Relaxed structures: Pnma CaSnO3(100) on P42/mnm NiF2(100)

1 cell of CaSnO3(100) on 3 of NiF2(100), with [001] along [01-1]; the film is strained by +2.3% and −4.7% in the plane and +0.9% along its normal. The learned potential PET-MAD placed the film on the substrate, for up to three pairs of terminations. DFT then relaxed up to 6 Å on each side of the interface, with the rest of the substrate held and the rest of the film rigid, and the same atoms of each slab alone.

The interface (14 Ca, 48 F, 24 Ni, 42 O and 14 Sn atoms), relaxed in r2SCAN+rVV10:
142
Lattice="3.0578 4.6184 0 -6.1155 4.6184 0 0 0 51.2" pbc="T T F"
F -0.001 1.661 6.556
F -3.059 6.28 6.556
F -0.001 6.279 6.556
Ni -1.53 2.248 7.532
Ni -4.587 6.866 7.532
Ni -1.53 6.866 7.532
F -3.059 3.317 8.383
F -0.001 3.317 8.383
F -3.059 7.935 8.383
F -4.588 5.562 8.973
F -1.53 5.562 8.973
F 1.528 5.562 8.973
Ni -0.001 0.002 9.853
Ni -3.059 4.62 9.853
Ni -0.001 4.62 9.853
F -4.588 3.695 10.739
F -1.53 3.695 10.739
F 1.528 3.695 10.739
F 0 1.394 11.248
F -3.057 6.013 11.248
F 0 6.013 11.248
Ni -1.529 2.309 12.141
Ni 1.529 2.309 12.141
Ni -1.529 6.928 12.141
F -3.058 3.22 13.052
F 0 3.22 13.052
F -3.058 7.839 13.052
F -4.587 5.529 13.539
F -1.529 5.529 13.539
F 1.529 5.529 13.539
Ni 0 0 14.45
Ni -3.058 4.618 14.45
Ni 0 4.618 14.45
F -4.587 3.707 15.361
F -1.529 3.707 15.361
F 1.529 3.707 15.361
F 0 1.398 15.848
F -3.058 6.017 15.848
F 0 6.017 15.848
Ni -1.529 2.309 16.759
Ni 1.529 2.309 16.759
Ni -1.529 6.928 16.759
F -3.058 3.22 17.671
F 0 3.22 17.671
F -3.058 7.839 17.671
F -4.587 5.529 18.158
F -1.529 5.529 18.158
F 1.529 5.529 18.158
Ni 0 0 19.069
Ni -3.058 4.618 19.069
Ni 0 4.618 19.069
F -4.595 3.728 19.982
F -1.529 3.718 19.978
F 1.53 3.686 19.986
F -0.012 6.057 20.441
F -0.019 1.381 20.487
F -3.058 6.014 20.486
Ni -1.561 2.337 21.384
Ni -4.596 6.888 21.403
Ni -1.526 6.968 21.377
F 0.002 3.207 22.259
F -3.093 3.307 22.304
F -3.078 7.8 22.362
F -1.481 5.549 22.719
F 1.472 5.525 22.73
F -4.617 5.562 22.914
Ni -0.027 4.583 23.645
Ni 2.903 4.569 23.73
Ni -2.954 4.744 23.771
F -1.504 3.612 24.471
F -4.544 3.932 24.83
O 1.276 3.924 24.876
F -0.225 1.379 25.053
O -2.438 5.806 25.43
Ca -4.495 6.266 26.196
O 0.315 6.581 26.239
Sn 1.589 5.056 26.527
Sn -1.542 7.235 26.527
Ca -1.619 3.958 26.725
O -3.322 8.069 26.93
O -3.907 4.316 27.57
O -0.235 1.564 27.671
O 0.529 4.325 28.124
O -1.763 6.136 28.243
O -1.89 3.345 29.113
Ca -3.019 8.554 29.107
Sn -0.003 2.718 29.343
Sn -3.048 5.002 29.34
O -4.236 6.654 29.584
Ca 0.006 6.064 29.671
O -0.593 1.078 30.497
O -4.309 3.905 30.538
O 0.272 3.889 31.034
O -2.111 5.692 31.06
Ca -4.587 6.087 31.889
O -2.688 2.051 31.97
Sn 1.543 5.018 32.209
Sn -1.515 7.327 32.209
O -3.399 7.985 32.447
Ca -1.499 3.949 32.529
O -0.245 1.53 33.382
O -3.979 4.344 33.356
O 0.609 4.343 33.928
O -1.774 6.148 33.902
O -1.87 3.366 34.838
Ca -3.029 8.568 34.756
Sn 0.014 2.709 35.076
Sn -3.044 5.017 35.075
O -4.218 6.669 35.313
Ca -0.001 6.086 35.394
O -0.58 1.074 36.223
O -4.315 3.889 36.251
O 0.272 3.889 36.768
O -2.111 5.692 36.794
Ca -4.587 6.087 37.623
O -2.688 2.051 37.703
Sn 1.543 5.018 37.942
Sn -1.515 7.327 37.942
O -3.399 7.985 38.18
Ca -1.499 3.949 38.262
O -0.245 1.53 39.115
O -3.979 4.344 39.09
O -1.785 6.129 39.63
O 0.59 4.321 39.652
Ca -3.055 8.552 40.416
O -1.868 3.373 40.643
Sn 0.023 2.692 40.83
Sn -3.061 5.026 40.831
Ca -0.016 6.055 41.13
O -4.216 6.671 41.099
O -0.677 1.02 41.808
O -4.371 3.816 41.845
O 0.275 3.836 42.576
O -2.168 5.669 42.608
O 0.192 6.402 43.538
Sn 1.665 4.982 43.578
Ca -4.541 6.016 43.567
Sn -1.556 7.422 43.568
Ca -1.57 3.63 44.032
O -3.455 7.895 44.051
O -0.397 1.675 44.629
O -3.7 4.175 44.629

The strained slab of Pnma CaSnO3(100) alone (14 Ca, 42 O and 14 Sn atoms), relaxed in r2SCAN+rVV10:
70
Lattice="3.0578 4.6184 0 -6.1155 4.6184 0 0 0 33.6" pbc="T T F"
O 0.41 3.756 7.263
O -2.404 5.881 7.252
O -2.653 2.14 7.839
Ca -4.537 6.417 7.827
Ca -1.566 4.034 8.3
Sn 1.411 5.065 8.305
Sn -1.488 7.245 8.31
O -3.224 8.279 8.318
O -0.255 1.591 9.304
O -3.932 4.374 9.274
O -1.723 6.231 10.032
O 0.71 4.412 10.078
Ca -3.016 8.623 10.741
O -1.875 3.379 10.774
Sn 0 2.741 11.045
Sn -3.032 5.022 11.046
O -4.224 6.675 11.232
Ca 0.02 6.117 11.464
O -0.566 1.113 12.225
O -4.309 3.92 12.245
O 0.267 3.905 12.761
O -2.115 5.708 12.787
Ca -4.592 6.103 13.616
O -2.693 2.067 13.696
Sn 1.538 5.034 13.935
Sn -1.52 7.343 13.935
O -3.403 8.001 14.173
Ca -1.504 3.965 14.255
O -0.25 1.546 15.108
O -3.983 4.36 15.083
O -1.779 6.163 15.628
O 0.605 4.359 15.654
Ca -3.034 8.584 16.482
O -1.875 3.382 16.564
Sn 0.009 2.725 16.802
Sn -3.049 5.033 16.802
O -4.223 6.685 17.04
Ca -0.006 6.101 17.121
O -0.585 1.089 17.95
O -4.32 3.905 17.977
O 0.267 3.905 18.494
O -2.115 5.708 18.52
Ca -4.592 6.103 19.349
O -2.693 2.067 19.43
Sn 1.538 5.034 19.669
Sn -1.52 7.343 19.669
O -3.403 8.001 19.907
Ca -1.504 3.965 19.989
O -0.25 1.546 20.841
O -3.983 4.36 20.816
O 0.585 4.337 21.379
O -1.79 6.145 21.356
Ca -3.06 8.567 22.142
O -1.873 3.389 22.369
Sn 0.018 2.708 22.557
Sn -3.065 5.042 22.557
O -4.221 6.687 22.825
Ca -0.02 6.071 22.857
O -0.681 1.036 23.534
O -4.375 3.832 23.572
O 0.27 3.852 24.303
O -2.173 5.685 24.335
Sn 1.661 4.998 25.304
Ca -4.546 6.031 25.294
O 0.187 6.418 25.264
Sn -1.561 7.438 25.294
Ca -1.574 3.645 25.759
O -3.459 7.911 25.778
O -0.402 1.691 26.355
O -3.704 4.19 26.356
